Relaxed surfaces of Y9N11 (P4/mmm)

Miller indices refer to the conventional cell with roughly a = 3.5 Å, c = 25.8 Å. A slab's termination, or an adsorbate's site, needn't be the most stable one. Unless it was free, the lattice is the bulk crystal's, which may come from another functional.

A (001) slab (11 N and 9 Y atoms), relaxed in r2SCAN with the first 12 atoms held:
20
Lattice="3.4417 0 0 0 3.4417 0 0 0 38.6337" pbc="T T F"
N 0 0 13.823
Y 1.721 1.721 13.836
Y 0 0 16.292
N 1.721 1.721 16.298
N 0 0 18.746
Y 1.721 1.721 18.748
Y 0 0 21.202
N 1.721 1.721 21.202
N 0 0 23.658
Y 1.721 1.721 23.657
Y 0 0 26.113
N 1.721 1.721 26.107
N 0 0 7.637
N 0 0 8.734
Y 0 0 11.423
N 1.721 1.721 11.477
N 0 0 28.591
Y 1.721 1.721 28.571
N 1.721 1.721 30.918
Y 0 0 30.965

A (110) slab (55 N and 45 Y atoms), relaxed in r2SCAN:
100
Lattice="4.8672 0 0 0 26.0031 0 0 0 25.0345" pbc="T T F"
N 2.434 12.452 7.481
N 2.434 13.551 7.481
N 0 0 7.713
Y 2.434 0 7.666
Y 0 2.432 7.671
N 2.434 2.434 7.717
N 0 4.841 7.726
Y 2.434 4.857 7.679
Y 0 7.291 7.697
N 2.434 7.314 7.74
Y 0 18.712 7.697
N 2.434 18.689 7.74
Y 2.434 21.146 7.679
N 0 21.162 7.726
Y 0 23.571 7.671
N 2.434 23.57 7.717
N 0 9.566 7.825
Y 2.434 9.623 7.786
N 0 16.438 7.825
Y 2.434 16.381 7.786
N 2.434 0 10.043
N 0 2.428 10.047
N 0 23.575 10.047
Y 0 0 10.061
Y 2.434 2.427 10.062
Y 0 4.864 10.072
N 2.434 4.861 10.05
N 0 7.297 10.08
Y 2.434 7.284 10.103
Y 0 9.734 10.093
N 2.434 9.666 10.07
N 0 12.45 10.081
N 0 13.553 10.081
Y 0 16.269 10.093
N 2.434 16.337 10.07
N 0 18.706 10.08
Y 2.434 18.719 10.103
Y 0 21.139 10.072
N 2.434 21.142 10.05
Y 2.434 23.576 10.062
N 0 0 12.517
Y 2.434 0 12.517
Y 0 2.43 12.517
N 2.434 2.434 12.517
N 0 4.847 12.517
Y 2.434 4.853 12.517
Y 0 7.313 12.517
N 2.434 7.33 12.517
N 0 9.658 12.517
Y 2.434 9.728 12.517
N 2.434 12.451 12.517
N 2.434 13.552 12.517
N 0 16.345 12.517
Y 2.434 16.275 12.517
Y 0 18.69 12.517
N 2.434 18.673 12.517
Y 2.434 21.15 12.517
N 0 21.156 12.517
Y 0 23.573 12.517
N 2.434 23.569 12.517
Y 2.434 7.284 14.931
Y 0 9.734 14.942
Y 0 16.269 14.942
Y 2.434 18.719 14.931
Y 0 0 14.973
N 2.434 0 14.991
N 0 2.428 14.988
Y 2.434 2.427 14.972
Y 0 4.864 14.963
N 2.434 4.861 14.984
N 0 7.297 14.955
N 2.434 9.666 14.964
N 0 12.45 14.953
N 0 13.553 14.953
N 2.434 16.337 14.964
N 0 18.706 14.955
Y 0 21.139 14.963
N 2.434 21.142 14.984
N 0 23.575 14.988
Y 2.434 23.576 14.972
N 0 9.566 17.209
Y 2.434 9.623 17.249
N 0 16.438 17.209
Y 2.434 16.381 17.249
N 0 0 17.321
N 2.434 2.434 17.318
N 0 4.841 17.308
Y 0 7.291 17.337
N 2.434 7.314 17.294
Y 0 18.712 17.337
N 2.434 18.689 17.294
N 0 21.162 17.308
N 2.434 23.57 17.318
Y 2.434 0 17.368
Y 0 2.432 17.364
Y 2.434 4.857 17.356
Y 2.434 21.146 17.356
Y 0 23.571 17.364
N 2.434 12.452 17.554
N 2.434 13.551 17.554

A (112) slab (55 N and 45 Y atoms), relaxed in r2SCAN with the first 42 atoms held:
100
Lattice="4.8672 0 0 0 26.4547 0 0 0 28.4675" pbc="T T F"
N 0 25.111 11.842
Y 2.434 25.111 11.842
N 0 12.426 11.943
Y 0 1.07 12.293
N 2.434 1.071 12.294
Y 0 15.049 12.434
N 2.434 15.106 12.445
N 0 3.477 12.744
Y 2.434 3.483 12.745
N 0 17.41 12.876
Y 2.434 17.423 12.878
Y 0 5.897 13.197
N 2.434 5.911 13.199
Y 0 19.837 13.33
N 2.434 19.843 13.331
N 0 8.215 13.631
Y 2.434 8.271 13.641
N 0 22.25 13.782
Y 2.434 22.251 13.782
N 2.434 10.895 14.132
Y 0 24.664 14.234
N 2.434 24.664 14.234
N 2.434 11.978 14.335
N 0 0.623 14.686
Y 2.434 0.622 14.685
Y 2.434 14.602 14.826
N 0 14.658 14.837
Y 0 3.036 15.137
N 2.434 3.029 15.136
Y 0 16.975 15.271
N 2.434 16.962 15.268
Y 2.434 5.45 15.589
N 0 5.463 15.592
N 0 19.396 15.724
Y 2.434 19.389 15.722
Y 0 7.823 16.033
N 2.434 7.767 16.023
Y 0 21.803 16.174
N 2.434 21.802 16.174
N 0 10.447 16.524
N 0 24.216 16.626
Y 2.434 24.216 16.626
Y 0 16.117 7.794
N 2.434 16.14 7.844
N 0 18.354 8.189
Y 2.434 18.393 8.155
Y 0 20.784 8.594
N 2.434 20.793 8.639
Y 2.434 23.168 9.038
N 2.434 11.859 9.082
N 0 23.166 9.082
N 2.434 12.902 9.421
Y 0 25.561 9.496
N 2.434 25.566 9.539
Y 2.434 1.505 9.95
N 0 1.51 9.993
Y 2.434 15.531 10.034
N 0 15.607 10.028
Y 0 3.898 10.399
N 2.434 3.884 10.441
Y 0 17.925 10.523
N 2.434 17.926 10.49
Y 2.434 6.307 10.842
N 0 6.327 10.89
N 0 20.327 10.911
Y 2.434 20.315 10.938
N 2.434 8.525 11.378
Y 0 8.594 11.355
Y 0 22.717 11.39
N 2.434 22.725 11.365
N 0 11.355 11.683
N 0 11.518 16.785
N 2.434 0.147 17.102
Y 0 0.156 17.077
Y 0 14.279 17.113
N 2.434 14.348 17.09
Y 2.434 2.558 17.529
N 0 2.546 17.557
N 0 16.546 17.577
Y 2.434 16.565 17.625
Y 0 4.948 17.944
N 2.434 4.947 17.977
N 2.434 18.988 18.027
Y 0 18.974 18.069
N 0 7.266 18.44
Y 2.434 7.342 18.433
N 0 21.363 18.474
Y 2.434 21.368 18.518
N 2.434 23.761 18.928
N 2.434 9.971 19.047
Y 0 23.766 18.972
N 2.434 11.014 19.385
N 0 26.162 19.386
Y 2.434 26.16 19.429
N 2.434 2.08 19.829
Y 0 2.088 19.873
N 0 4.518 20.278
Y 2.434 4.48 20.313
N 2.434 6.733 20.623
Y 0 6.756 20.673

A (113) slab (55 N and 45 Y atoms), relaxed in r2SCAN with the first 54 atoms held:
100
Lattice="4.8672 0 0 2.4336 27.0086 0 0 0 29.9602" pbc="T T F"
N 2.434 22.013 11.973
Y 4.867 22.014 11.973
N 2.434 5.132 12.289
Y 4.867 5.119 12.285
Y 4.867 14.302 12.336
N 2.434 14.358 12.352
Y 2.434 24.377 12.637
N 4.867 24.377 12.637
Y 2.434 7.444 12.938
N 4.867 7.388 12.923
Y 2.434 16.627 12.989
N 4.867 16.614 12.985
N 2.434 26.742 13.301
Y 4.867 26.741 13.301
N 2.434 10.014 13.66
N 2.434 18.998 13.654
Y 4.867 18.992 13.653
N 2.434 2.09 13.963
Y 4.867 2.096 13.964
N 2.434 11.074 13.957
Y 2.434 21.356 14.316
N 4.867 21.355 14.316
Y 2.434 4.461 14.628
N 4.867 4.474 14.632
Y 2.434 13.644 14.679
N 4.867 13.7 14.695
N 2.434 23.719 14.98
Y 4.867 23.719 14.98
N 2.434 6.73 15.266
Y 4.867 6.786 15.281
N 2.434 15.956 15.328
Y 4.867 15.969 15.332
Y 2.434 26.083 15.644
N 4.867 26.084 15.644
N 4.867 9.356 16.003
Y 2.434 18.334 15.996
N 4.867 18.34 15.997
Y 2.434 1.438 16.307
N 4.867 1.432 16.306
N 4.867 10.417 16.301
N 2.434 20.697 16.659
Y 4.867 20.698 16.66
N 2.434 3.816 16.975
Y 4.867 3.803 16.971
N 2.434 13.042 17.038
Y 4.867 12.987 17.022
Y 2.434 23.062 17.323
N 4.867 23.062 17.323
Y 2.434 6.128 17.624
N 4.867 6.073 17.609
Y 2.434 15.312 17.675
N 4.867 15.299 17.671
N 2.434 25.426 17.987
Y 4.867 25.425 17.987
Y 4.867 15.773 7.809
N 2.434 15.792 7.86
Y 2.434 18.007 8.369
N 4.867 17.966 8.399
N 2.434 11.459 8.629
Y 4.867 20.351 9.017
N 2.434 12.464 9.068
N 2.434 20.356 9.064
Y 2.434 22.683 9.679
N 4.867 22.674 9.72
Y 2.434 14.994 9.988
N 4.867 15.068 9.988
Y 4.867 25.032 10.345
N 2.434 25.026 10.387
N 2.434 17.333 10.655
Y 4.867 17.333 10.686
N 2.434 0.375 11.046
Y 4.867 0.381 11.007
N 4.867 10.72 11.086
Y 2.434 19.673 11.314
N 4.867 19.687 11.284
N 4.867 11.734 11.507
Y 2.434 2.739 11.658
N 4.867 2.718 11.707
N 2.434 17.712 18.254
Y 4.867 17.691 18.302
N 2.434 8.685 18.515
Y 4.867 0.755 18.648
N 2.434 0.745 18.676
N 4.867 20.055 18.914
N 2.434 9.689 18.958
Y 2.434 20.05 18.953
Y 2.434 3.094 19.276
N 4.867 3.112 19.311
N 2.434 22.412 19.573
Y 4.867 22.407 19.616
N 2.434 5.359 19.967
Y 4.867 5.41 19.961
N 4.867 24.764 20.24
Y 2.434 24.756 20.283
Y 2.434 0.081 20.944
N 4.867 0.074 20.894
Y 4.867 2.423 21.604
N 2.434 2.461 21.562
N 4.867 4.638 22.094
Y 2.434 4.667 22.146

A (113) slab (55 N and 45 Y atoms), relaxed in r2SCAN with the first 62 atoms held:
100
Lattice="4.8672 0 0 2.4336 27.0086 0 0 0 30.9796" pbc="T T F"
N 2.434 22.013 11.973
Y 4.867 22.014 11.973
N 2.434 5.132 12.289
Y 4.867 5.119 12.285
Y 4.867 14.302 12.336
N 2.434 14.358 12.352
Y 2.434 24.377 12.637
N 4.867 24.377 12.637
Y 2.434 7.444 12.938
N 4.867 7.388 12.923
Y 2.434 16.627 12.989
N 4.867 16.614 12.985
N 2.434 26.742 13.301
Y 4.867 26.741 13.301
N 2.434 10.014 13.66
N 2.434 18.998 13.654
Y 4.867 18.992 13.653
N 2.434 2.09 13.963
Y 4.867 2.096 13.964
N 2.434 11.074 13.957
Y 2.434 21.356 14.316
N 4.867 21.355 14.316
Y 2.434 4.461 14.628
N 4.867 4.474 14.632
Y 2.434 13.644 14.679
N 4.867 13.7 14.695
N 2.434 23.719 14.98
Y 4.867 23.719 14.98
N 2.434 6.73 15.266
Y 4.867 6.786 15.281
N 2.434 15.956 15.328
Y 4.867 15.969 15.332
Y 2.434 26.083 15.644
N 4.867 26.084 15.644
N 4.867 9.356 16.003
Y 2.434 18.334 15.996
N 4.867 18.34 15.997
Y 2.434 1.438 16.307
N 4.867 1.432 16.306
N 4.867 10.417 16.301
N 2.434 20.697 16.659
Y 4.867 20.698 16.66
N 2.434 3.816 16.975
Y 4.867 3.803 16.971
N 2.434 13.042 17.038
Y 4.867 12.987 17.022
Y 2.434 23.062 17.323
N 4.867 23.062 17.323
Y 2.434 6.128 17.624
N 4.867 6.073 17.609
Y 2.434 15.312 17.675
N 4.867 15.299 17.671
N 2.434 25.426 17.987
Y 4.867 25.425 17.987
N 2.434 8.698 18.346
N 2.434 17.682 18.34
Y 4.867 17.676 18.339
N 2.434 0.774 18.649
N 2.434 9.759 18.644
Y 4.867 0.78 18.65
Y 2.434 20.04 19.003
N 4.867 20.039 19.002
Y 4.867 15.755 7.819
N 2.434 15.787 7.87
Y 2.434 18.002 8.356
N 4.867 17.963 8.4
Y 4.867 20.348 9.015
N 2.434 20.352 9.066
Y 2.434 22.683 9.678
N 4.867 22.67 9.72
Y 2.434 15.013 10.003
N 4.867 15.064 10.002
Y 4.867 25.033 10.345
N 2.434 25.022 10.386
N 2.434 17.318 10.651
Y 4.867 17.335 10.681
N 2.434 0.372 11.045
Y 4.867 0.382 11.007
Y 2.434 19.675 11.311
N 4.867 19.682 11.286
Y 2.434 2.74 11.659
N 4.867 2.715 11.705
Y 2.434 3.106 19.276
N 4.867 3.111 19.308
N 2.434 22.418 19.578
Y 4.867 22.407 19.627
N 2.434 5.378 19.973
Y 4.867 5.447 19.966
N 4.867 24.776 20.239
Y 2.434 24.765 20.277
Y 2.434 0.095 20.94
N 4.867 0.089 20.891
N 4.867 7.966 20.913
N 4.867 8.957 21.384
Y 4.867 2.433 21.597
N 2.434 2.458 21.559
N 4.867 4.653 22.1
Y 2.434 4.685 22.151
N 2.434 6.941 23.641
N 2.434 7.952 24.063

A (111) slab (55 N and 45 Y atoms), relaxed in r2SCAN with the first 36 atoms held:
100
Lattice="4.8672 0 0 2.4336 26.1168 0 0 0 27.1664" pbc="T T F"
N 2.434 4.429 11.441
Y 4.867 4.435 11.442
Y 2.434 6.881 11.671
N 4.867 6.894 11.672
N 2.434 9.228 11.891
Y 4.867 9.285 11.896
N 4.867 11.943 12.145
N 4.867 13.04 12.247
Y 4.867 15.698 12.496
N 2.434 15.755 12.501
Y 2.434 18.102 12.721
N 4.867 18.089 12.72
Y 4.867 20.547 12.95
N 2.434 20.554 12.951
Y 2.434 22.992 13.179
N 4.867 22.991 13.179
N 2.434 25.436 13.408
Y 4.867 25.436 13.408
N 2.434 1.765 13.636
Y 4.867 1.764 13.636
Y 2.434 4.209 13.865
N 4.867 4.202 13.864
N 2.434 6.668 14.095
Y 4.867 6.654 14.094
N 4.867 9.001 14.314
Y 2.434 9.058 14.319
N 2.434 11.716 14.568
N 2.434 12.813 14.67
Y 2.434 15.471 14.919
N 4.867 15.528 14.924
N 2.434 17.862 15.143
Y 4.867 17.875 15.144
Y 2.434 20.321 15.373
N 4.867 20.327 15.374
N 2.434 22.764 15.602
Y 4.867 22.766 15.602
Y 4.867 16.33 7.78
N 2.433 16.355 7.829
Y 2.434 18.63 7.931
N 4.867 18.593 7.967
Y 4.867 21.055 8.146
N 2.434 21.064 8.19
Y 2.434 23.471 8.368
N 4.867 23.468 8.411
N 2.434 25.903 8.639
Y 4.867 25.901 8.595
Y 4.867 2.215 8.83
N 2.434 2.223 8.874
Y 2.434 4.636 9.066
N 4.867 4.628 9.109
N 2.434 7.096 9.334
Y 4.867 7.073 9.288
N 4.867 9.331 9.62
Y 2.434 9.395 9.589
N 2.434 12.148 9.579
N 2.435 13.236 9.748
Y 2.434 15.947 10.064
N 4.867 16.031 10.051
N 2.434 18.381 10.297
Y 4.867 18.384 10.329
Y 2.434 20.803 10.523
N 4.867 20.815 10.495
N 2.434 23.247 10.726
Y 4.867 23.24 10.748
Y 2.434 25.673 10.974
N 4.867 25.678 10.954
Y 2.434 1.991 11.209
N 4.867 1.995 11.188
Y 2.434 25.201 15.836
N 4.867 25.197 15.858
Y 2.434 1.518 16.067
N 4.867 1.513 16.084
N 2.434 3.944 16.318
Y 4.867 3.954 16.292
Y 2.434 6.372 16.49
N 4.867 6.38 16.518
Y 4.867 8.81 16.744
N 2.433 8.733 16.764
N 4.866 11.515 17.103
N 2.434 15.425 17.196
Y 4.867 15.361 17.228
N 4.867 12.601 17.288
Y 2.434 17.684 17.527
N 4.867 17.66 17.481
N 2.434 20.131 17.704
Y 4.867 20.122 17.748
N 4.867 22.533 17.935
Y 2.434 22.544 17.979
N 2.434 24.966 18.17
Y 4.867 24.974 18.216
N 2.433 1.283 18.402
Y 4.867 1.287 18.446
N 4.867 3.691 18.623
Y 2.434 3.707 18.671
N 2.433 6.149 18.849
Y 4.867 6.13 18.886
Y 2.433 8.448 19.03
N 4.868 8.406 18.984
N 2.433 11.02 19.898
N 2.433 12.098 20.097
